Relaxed surfaces of CuVCr4S8 (F-43m)

Miller indices refer to the conventional cell with roughly a = 10.0 Å. A slab's termination, or an adsorbate's site, needn't be the most stable one. Unless it was free, the lattice is the bulk crystal's, which may come from another functional.

A (100) slab (12 Cr, 3 Cu, 24 S and 3 V atoms, net moment 42 μB), relaxed in r2SCAN with the first 14 atoms held:
42
Lattice="7.052 0 0 0 7.052 0 0 0 28.3608" pbc="T T F"
S 3.526 1.887 12.267
S 3.526 5.165 12.267
S 0 1.876 12.435
Cr 1.717 3.526 12.387
Cr 5.335 3.526 12.387
S 0 5.176 12.435
V 3.526 0 13.601
Cr 0 1.809 14.815
S 1.65 3.526 14.767
S 5.402 3.526 14.767
Cr 0 5.243 14.815
S 1.639 0 14.935
S 5.413 0 14.935
Cu 3.526 3.526 16.094
S 0 1.599 7.283
S 0 5.453 7.283
S 3.526 1.599 7.47
S 3.526 5.453 7.47
Cr 1.789 0 7.583
Cr 5.263 0 7.583
V 0 3.526 8.49
Cr 3.526 1.737 9.827
Cr 3.526 5.315 9.827
S 1.893 0 9.87
S 5.159 0 9.87
S 1.85 3.526 9.945
S 5.202 3.526 9.945
Cu 0 0 11.139
Cr 1.84 0 17.335
Cr 5.212 0 17.335
S 3.526 1.65 17.346
S 0 1.657 17.308
S 0 5.395 17.308
S 3.526 5.402 17.346
V 0 3.526 18.729
Cu 0 0 19.3
Cr 3.526 1.813 19.645
Cr 3.526 5.239 19.645
S 2.033 0 19.895
S 5.019 0 19.895
S 1.916 3.526 19.983
S 5.136 3.526 19.983

A (110) slab (12 Cr, 3 Cu, 24 S and 3 V atoms, net moment 42 μB), relaxed in r2SCAN:
42
Lattice="7.052 0 0 0 9.9731 0 0 0 25.3863" pbc="T T F"
S 0 3.878 7.295
S 0 8.489 7.481
Cr 0 6.103 7.711
S 1.825 1.143 9.138
S 5.227 1.143 9.138
V 0 2.505 9.057
S 1.686 6.377 9.214
S 5.366 6.377 9.214
Cr 1.571 8.773 9.236
Cr 5.481 8.773 9.236
Cu 3.526 5.246 9.634
S 3.526 8.786 10.648
Cr 3.526 1.24 10.878
Cr 0 6.239 10.949
S 0 8.628 10.913
S 0 3.782 11.03
S 3.526 3.597 11.059
Cu 0 0.07 12.693
S 1.913 1.28 12.693
S 5.139 1.28 12.693
Cr 1.791 3.652 12.693
Cr 5.261 3.652 12.693
S 1.672 6.12 12.693
S 5.38 6.12 12.693
V 3.526 7.591 12.693
S 3.526 3.597 14.327
S 0 3.782 14.357
Cr 0 6.239 14.437
Cr 3.526 1.24 14.509
S 0 8.628 14.473
S 3.526 8.786 14.739
Cu 3.526 5.246 15.752
S 1.825 1.143 16.249
S 5.227 1.143 16.249
S 1.686 6.377 16.172
S 5.366 6.377 16.172
Cr 1.571 8.773 16.151
Cr 5.481 8.773 16.151
V 0 2.505 16.329
Cr 0 6.103 17.676
S 0 8.489 17.905
S 0 3.878 18.092

A (311) slab (16 Cr, 4 Cu, 32 S and 4 V atoms, net moment 56 μB), relaxed in r2SCAN with the first 20 atoms held:
56
Lattice="7.052 0 0 -3.526 11.6945 0 0 0 27.3177" pbc="T T F"
Cu 0 0 11.441
S 0 9.493 11.685
S 3.526 9.431 11.841
S 1.887 3.684 11.896
S 5.165 3.684 11.896
Cr 3.526 5.371 12.559
S -1.876 6.945 13.248
S 1.876 6.945 13.248
S 3.526 1.213 13.294
S 0 1.132 13.441
V 0 10.631 13.696
Cr 3.526 8.478 14.024
Cr 1.717 2.644 14.101
Cr 5.335 2.644 14.101
Cu 0 6.379 14.448
S 3.526 4.178 14.692
S 0 4.116 14.848
S -1.887 10.062 14.903
S 1.887 10.062 14.903
Cr 0 0.055 15.566
S 0 0.011 7.372
S 3.526 0.028 7.419
Cr 1.73 1.401 8.163
Cr 5.323 1.401 8.163
S 0 3.048 8.567
S 3.526 2.866 8.686
S -1.703 8.983 8.892
S 1.703 8.983 8.892
Cu 3.526 4.887 9.195
V 3.527 10.308 9.224
Cr 0 10.539 9.487
S 1.873 0.477 10.268
S 5.179 0.477 10.268
S 0 6.443 10.369
S 3.526 6.528 10.479
V 0 4.204 10.558
Cr 3.526 2.078 11.018
Cr -1.745 7.951 11.048
Cr 1.745 7.951 11.048
S 1.604 1.661 16.296
S 5.448 1.661 16.296
S 3.526 7.553 16.291
S 0 7.555 16.38
V 3.526 5.253 16.776
Cu 3.526 0.888 17.02
Cr 0 3.297 16.981
Cr -1.783 9.033 17.08
Cr 1.783 9.033 17.08
S 3.526 10.547 17.667
S 0 10.529 17.845
S 1.615 4.75 17.968
S 5.437 4.75 17.969
Cr 0 6.453 18.382
S -1.673 7.943 19.267
S 1.674 7.942 19.267
Cr 0.001 9.312 19.724

A (310) slab (28 Cr, 7 Cu, 56 S and 7 V atoms, net moment 98 μB), relaxed in r2SCAN with the first 40 atoms held:
98
Lattice="9.9731 0 0 0 15.7689 0 0 0 27.3971" pbc="T T F"
S 3.66 3.052 11.384
S 3.828 10.927 11.389
S 1.159 5.464 12.011
S 6.313 13.353 12.02
V 7.48 1.577 12.122
Cu 0 9.461 12.122
Cr 8.694 13.383 12.081
Cr 8.694 5.539 12.162
S 6.313 5.57 12.223
S 1.159 13.459 12.233
Cr 1.279 0.041 12.89
S 3.66 0.101 12.859
Cr 6.265 7.844 12.93
S 3.828 7.995 12.855
S 8.646 7.783 12.961
S 8.814 15.658 12.966
S 1.327 2.315 13.597
S 6.145 10.194 13.588
Cr 3.708 2.345 13.658
V 2.493 6.308 13.699
Cr 3.708 10.27 13.739
Cu 4.987 14.192 13.699
S 6.145 2.421 13.81
S 1.327 10.3 13.8
S 8.646 4.832 14.436
S 8.814 12.726 14.431
S 3.828 4.62 14.542
Cr 6.265 4.771 14.467
S 3.66 12.514 14.538
Cr 1.279 12.574 14.507
S 6.313 7.045 15.174
Cr 8.694 7.076 15.235
S 1.159 14.925 15.164
Cu 0 3.154 15.275
V 7.48 11.038 15.275
Cr 8.694 15.001 15.316
S 1.159 7.151 15.386
S 6.313 15.031 15.377
S 3.828 1.688 16.008
S 3.66 9.563 16.013
S 6.06 7.713 7.194
S 1.406 7.24 7.499
Cr 3.755 7.424 7.633
S 8.861 9.624 8.134
Cu 5.754 9.807 8.06
S 3.532 9.593 8.298
Cr 1.2 9.46 8.387
S 1.113 11.814 8.843
V 7.537 7.908 8.901
S 6.363 11.801 8.99
Cr 8.735 11.728 9.148
S 8.49 14.033 9.602
S 3.812 14.36 9.633
S 3.603 6.417 9.699
S 8.838 6.231 9.797
Cr 1.201 6.526 9.766
Cr 6.157 14.117 9.875
S 6.168 0.678 10.412
S 1.466 1.017 10.498
S 1.345 8.683 10.54
Cr 3.717 8.694 10.544
V 2.501 12.658 10.456
Cu 9.855 15.38 10.504
Cr 3.816 0.742 10.675
S 6.179 8.713 10.656
Cu 4.682 4.94 10.92
S 8.845 3.215 11.324
Cr 6.265 11.052 11.322
S 8.64 11.126 11.359
Cr 1.237 3.121 11.48
Cr 1.241 9.563 15.943
S 8.633 1.488 16.035
Cr 6.259 1.549 16.094
S 8.845 9.387 16.052
Cu 4.686 7.684 16.475
Cr 3.765 11.877 16.72
S 6.178 3.901 16.757
S 1.394 11.742 16.759
S 1.353 3.916 16.86
Cr 3.731 3.907 16.859
S 6.16 11.883 16.956
V 2.504 15.71 16.957
Cr 6.275 14.252 17.508
Cr 1.179 6.066 17.619
S 3.568 6.191 17.632
S 8.811 6.335 17.58
S 8.627 14.32 17.593
S 3.869 14.035 17.729
Cr 8.701 0.828 18.23
S 6.352 0.698 18.32
S 1.124 0.831 18.546
V 7.482 4.724 18.527
Cr 1.242 3.167 19.016
S 3.609 3.118 19.097
S 8.82 3.005 19.252
Cr 3.819 5.279 19.701
S 1.443 5.401 19.877
S 6.068 5.523 20.042
